Relaxed structures: Fm-3m Ir(111) on Fm-3m Pt(111)

1 cell of Ir(111) on 1 of Pt(111), with [01-1] along [10-1]; the film is strained by +2.7% and +2.7% in the plane and −1.1% along its normal. The learned potential PET-MAD placed the film on the substrate, for up to three pairs of terminations. DFT then relaxed up to 6 Å on each side of the interface, with the rest of the substrate held and the rest of the film rigid, and the same atoms of each slab alone.

The interface (Ir6Pt6), relaxed in r2SCAN+rVV10:
12
Lattice="2.7828 0 0 -1.3914 2.4099 0 0 0 38.4" pbc="T T F"
Pt 1.393 0.808 6.989
Pt 0.001 1.607 9.281
Pt 0 0 11.532
Pt 1.386 0.81 13.788
Pt -0.003 1.617 16.06
Pt 0.014 0.003 18.331
Ir 1.414 0.802 20.548
Ir 0.013 1.612 22.695
Ir 0.006 0.009 24.887
Ir 1.396 0.813 27.079
Ir 0.006 1.618 29.258
Ir 0.007 0.013 31.38

The strained slab of Fm-3m Ir(111) alone (Ir6), relaxed in r2SCAN+rVV10:
6
Lattice="2.7828 0 0 -1.3914 2.4099 0 0 0 24" pbc="T T F"
Ir 1.436 0.791 6.607
Ir 0.025 1.607 8.736
Ir 0.023 0.001 10.908
Ir 1.414 0.803 13.107
Ir 0.024 1.608 15.286
Ir 0.025 0.003 17.408
